Relaxed surfaces of Zn2PbN (P63/mmc)

Miller indices refer to the conventional cell with roughly a = 3.3 Å, c = 14.4 Å. A slab's termination, or an adsorbate's site, needn't be the most stable one. Unless it was free, the lattice is the bulk crystal's, which may come from another functional.

A (10-13) slab (20 N, 20 Pb and 40 Zn atoms), relaxed in r2SCAN with the first 32 atoms held:
80
Lattice="6.5028 0 0 1.6257 16.5561 0 0 0 26.5285" pbc="T T F"
N 1.626 10.809 11.143
N 4.877 10.809 11.143
Zn 3.251 3.146 12.053
Zn 6.503 3.146 12.053
Pb 3.251 14.35 12.152
Pb 6.503 14.35 12.152
Zn 1.626 8.997 12.25
Zn 4.877 8.997 12.25
N 1.626 1.813 12.354
N 4.877 1.813 12.354
Zn 3.251 11.185 12.457
Zn 6.503 11.185 12.457
Pb 1.626 5.832 12.555
Pb 4.877 5.832 12.555
Zn 3.251 0.48 12.654
Zn 6.503 0.48 12.654
N 3.251 9.373 13.564
N 6.503 9.373 13.564
Zn 1.626 1.71 14.475
Zn 4.877 1.71 14.475
Pb 1.626 12.913 14.574
Pb 4.877 12.913 14.574
Zn 3.251 7.56 14.672
Zn 6.503 7.56 14.672
N 3.251 0.376 14.775
N 6.503 0.376 14.775
Zn 1.626 9.748 14.879
Zn 4.877 9.748 14.879
Pb 3.251 4.396 14.977
Pb 6.503 4.396 14.977
Zn 3.251 15.599 15.076
Zn 6.503 15.599 15.076
Pb 5.796 16.481 6.349
Pb 0.991 0.397 6.657
Zn 3.329 4.54 6.925
Zn 6.628 3.116 6.962
N 5.138 4.437 7.186
N 1.523 4.534 7.216
Zn 6.543 5.826 7.19
Pb 6.542 8.73 7.249
Pb 3.257 8.941 7.445
Zn 5.303 14.114 7.467
Zn 1.447 14.447 7.484
Zn 6.538 11.46 7.949
Zn 3.203 11.731 8.008
N 1.548 12.675 8.204
N 4.924 12.49 8.288
Zn 1.657 4.198 9.176
Zn 4.917 4.151 9.151
Pb 4.826 16.285 9.437
Pb 1.649 7.241 9.748
Pb 4.889 7.217 9.749
Pb 1.597 16.212 9.682
N 3.274 3.296 10.041
N 6.523 3.27 10.042
Zn 3.252 10.048 10.013
Zn 6.487 9.83 10.082
Zn 1.524 12.6 10.196
Zn 4.877 1.926 10.27
Zn 1.623 1.952 10.264
Zn 4.968 12.609 10.252
N 1.584 8.138 16.003
N 4.814 8.161 16.02
Zn 3.582 1.03 16.684
Zn 6.249 1.056 16.688
Zn 6.443 7.719 17.097
Zn 3.187 8.136 17.216
N 3.261 14.958 17.226
N 6.518 16.113 17.152
Pb 6.523 12.001 17.425
Pb 3.28 12.394 17.398
Zn 5.207 14.669 17.515
Zn 7.811 14.65 17.507
Pb 1.793 2.785 17.854
Pb 5.646 4.494 18.04
Zn 1.584 0.097 18.154
N 6.381 6.635 18.769
N 3.131 8.007 19.156
Zn 1.564 7.141 19.272
Zn 4.757 7.284 19.329

A (10-13) slab (10 N, 10 Pb and 20 Zn atoms), relaxed in r2SCAN with the first 15 atoms held:
40
Lattice="3.2514 0 0 1.6257 16.5561 0 0 0 25.6179" pbc="T T F"
N 1.626 10.809 11.143
Zn 3.251 3.146 12.053
Pb 3.251 14.35 12.152
Zn 1.626 8.997 12.25
N 1.626 1.813 12.354
Zn 3.251 11.185 12.457
Pb 1.626 5.832 12.555
Zn 3.251 0.48 12.654
N 3.251 9.373 13.564
Zn 1.626 1.71 14.475
Pb 1.626 12.913 14.574
Zn 3.251 7.56 14.672
N 3.251 0.376 14.775
Zn 1.626 9.748 14.879
Pb 3.251 4.396 14.977
Pb 1.626 0.932 6.517
Pb 1.626 8.024 7.082
Zn 3.251 5.557 7.279
N 1.626 4.446 7.64
Zn 1.626 10.8 7.561
Zn 3.251 3.019 7.849
N 3.251 11.503 8.217
Zn 3.251 13.394 8.637
Pb 1.626 15.885 9.017
Zn 1.626 4.465 9.665
Zn 3.251 10.335 9.885
N 3.251 3.093 9.964
Pb 3.251 7.383 9.983
Zn 1.626 1.814 10.279
Zn 1.626 12.693 10.567
Zn 3.251 15.6 15.076
N 1.626 8.09 15.986
Zn 3.251 0.423 16.89
Zn 3.251 8.401 17.105
N 3.251 15.598 17.132
Pb 3.251 11.747 17.341
Pb 1.626 2.882 17.454
Zn 1.626 14.448 17.454
N 3.251 9.547 18.7
Zn 1.626 9.408 19.381

A (10-12) slab (16 N, 16 Pb and 32 Zn atoms), relaxed in r2SCAN with the first 28 atoms held:
64
Lattice="6.5028 0 0 0 15.3122 0 0 0 24.8937" pbc="T T F"
Zn 0 6.854 10.701
Zn 3.251 6.854 10.701
Pb 1.626 9.586 10.772
Pb 4.877 9.586 10.772
N 1.626 5.585 11.209
N 4.877 5.585 11.209
N 0 13.241 11.209
N 3.251 13.241 11.209
Pb 1.626 1.584 11.645
Pb 4.877 1.584 11.645
Zn 0 4.316 11.716
Zn 3.251 4.316 11.716
Zn 1.626 13.82 12.447
Zn 4.877 13.82 12.447
Zn 0 11.627 12.589
Zn 3.251 11.627 12.589
Zn 1.626 5.818 13.32
Zn 4.877 5.818 13.32
Pb 0 8.55 13.391
Pb 3.251 8.55 13.391
N 0 4.549 13.827
N 3.251 4.549 13.827
N 1.626 12.205 13.827
N 4.877 12.205 13.827
Pb 0 0.549 14.263
Pb 3.251 0.549 14.263
Zn 1.626 3.28 14.334
Zn 4.877 3.28 14.334
Pb 0.013 10.052 7.738
Pb 3.238 10.052 7.738
Zn 3.362 12.919 7.789
Zn 6.392 12.919 7.789
Zn 1.626 7.534 8.14
Zn 4.877 7.585 8.145
N 1.626 13.624 8.193
Zn 1.626 0.239 8.419
Pb 0.001 2.532 8.742
Pb 3.25 2.532 8.742
N 3.256 6.495 8.676
N 6.498 6.495 8.676
N 4.877 13.688 8.7
Zn 1.626 5.136 9.165
Zn 4.877 5.214 9.16
Zn 3.595 14.852 9.944
Zn 6.159 14.852 9.944
Zn 1.626 12.745 10.046
Zn 4.877 12.303 10.185
Zn 0 12.099 15.025
Zn 3.251 12.099 15.025
Zn 3.277 5.051 15.854
Zn 6.477 5.051 15.854
Pb 1.626 7.504 16.067
Pb 4.877 7.648 16.258
N 1.626 3.606 16.367
N 4.877 3.78 16.355
Zn 3.291 2.7 16.948
Zn 6.463 2.7 16.948
Zn 4.877 10.328 16.886
N 3.433 11.709 16.936
N 6.322 11.709 16.936
Pb 1.626 0.148 17.209
Zn 1.626 11.641 17.221
Zn 4.877 13.002 17.313
Pb 4.877 0.399 17.428

A (0001) slab (2 N, 2 Pb and 4 Zn atoms), relaxed in r2SCAN with the first 3 atoms held:
8
Lattice="3.2514 0 0 -1.6257 2.8158 0 0 0 26.0928" pbc="T T F"
Pb 1.626 0.939 11.763
Zn 0 1.877 14.329
N 0 0 15.323
Zn 1.626 0.939 7.443
N 0 0 8.016
Zn 0 1.877 9.396
Zn 1.626 0.939 16.339
Pb 0 1.877 18.865

A (10-16) slab (24 N, 24 Pb and 48 Zn atoms), relaxed in r2SCAN with the first 36 atoms held:
96
Lattice="6.5028 0 0 0 22.0948 0 0 0 25.3078" pbc="T T F"
Zn 1.626 17.711 10.839
Zn 4.877 17.711 10.839
Pb 1.626 10.471 10.987
Pb 4.877 10.471 10.987
Zn 1.626 3.23 11.134
Zn 4.877 3.23 11.134
N 0 4.588 11.289
N 3.251 4.588 11.289
N 1.626 15.636 11.289
N 4.877 15.636 11.289
Zn 1.626 5.946 11.444
Zn 4.877 5.946 11.444
Pb 1.626 20.8 11.592
Pb 4.877 20.8 11.592
Zn 1.626 13.56 11.739
Zn 4.877 13.56 11.739
Zn 0 15.558 12.654
Zn 3.251 15.558 12.654
Pb 0 8.318 12.801
Pb 3.251 8.318 12.801
Zn 0 1.077 12.949
Zn 3.251 1.077 12.949
N 1.626 2.435 13.104
N 4.877 2.435 13.104
N 0 13.482 13.104
N 3.251 13.482 13.104
Zn 0 3.793 13.259
Zn 3.251 3.793 13.259
Pb 0 18.647 13.406
Pb 3.251 18.647 13.406
Zn 0 11.407 13.554
Zn 3.251 11.407 13.554
Zn 1.626 13.405 14.469
Zn 4.877 13.405 14.469
Pb 1.626 6.165 14.616
Pb 4.877 6.165 14.616
N 4.877 18.88 6.52
Zn 3.294 19.703 6.641
Zn 6.46 19.703 6.641
Pb 1.626 3.785 7.194
Pb 4.877 3.782 7.184
Pb 4.877 15.048 7.294
N 1.626 20.062 7.316
Pb 1.626 15.226 7.382
Zn 1.626 7.563 7.711
Zn 4.877 7.562 7.717
N 3.253 8.781 7.904
N 6.501 8.781 7.904
Zn 1.626 10.057 8.128
Zn 4.877 10.062 8.098
Zn 4.877 18.106 8.305
Zn 1.626 21.593 8.473
Zn 1.626 18.5 8.563
Pb 0.002 12.662 8.94
Pb 3.249 12.662 8.94
Pb 0.019 1.704 9.221
Pb 3.232 1.704 9.221
Zn 0.01 5.216 9.256
Zn 3.241 5.216 9.256
N 4.877 6.532 9.437
N 1.626 6.57 9.46
N 0.001 17.701 9.472
N 3.251 17.701 9.472
Zn 0.002 7.937 9.846
Zn 3.249 7.937 9.846
Zn 3.253 15.707 9.901
Zn 6.502 15.707 9.901
Zn 4.877 21.336 14.512
Zn 1.626 21.364 14.526
N 1.626 11.308 14.885
N 4.877 11.38 14.979
Zn 1.626 1.977 15.14
Zn 4.877 1.958 15.138
N 0.005 0.737 15.163
N 3.246 0.737 15.163
Zn 1.626 9.322 15.296
Pb 4.877 16.368 15.438
Pb 1.626 16.336 15.453
Zn 0.083 11.895 16.171
Zn 3.169 11.895 16.171
Zn 0.001 19.102 16.169
Zn 3.251 19.102 16.169
Zn 4.877 9.808 16.284
N 1.626 20.378 16.403
N 4.877 20.378 16.406
Zn 3.255 21.574 16.664
Zn 6.499 21.574 16.664
N 0.096 9.099 16.788
N 3.155 9.099 16.788
Zn 3.386 7.184 16.872
Zn 6.368 7.184 16.872
Pb 3.256 4.3 16.951
Pb 6.498 4.3 16.951
Pb 3.253 14.245 17.543
Pb 6.501 14.245 17.543
Zn 1.626 9.563 17.789
